Relaxed crystal structures

Ba2RhNbO6 (P4/mmm), relaxed in r2SCAN:
{"group": "P4/mmm", "cell": {"a": 5.676, "c": 4.145}, "sites": [["Ba", "2e", 0, 0.5, 0.5], ["Rh", "1a", 0, 0, 0], ["Nb", "1c", 0.5, 0.5, 0], ["O", "1b", 0, 0, 0.5], ["O", "1d", 0.5, 0.5, 0.5], ["O", "4j", 0.2556, 0.2556, 0]]}

Ba2RhNbO6 (Cmcm), relaxed in r2SCAN:
{"group": "Cmcm", "cell": {"a": 8.049, "b": 8.049, "c": 8.251}, "sites": [["Ba", "8g", 0.2502, 0.2516, 0.25], ["Rh", "4a", 0, 0, 0], ["Nb", "4b", 0, 0.5, 0], ["O", "4c", 0, 0.0314, 0.25], ["O", "4c", 0, 0.4951, 0.25], ["O", "8e", 0.2558, 0, 0], ["O", "8f", 0, 0.2559, 0.5074]]}
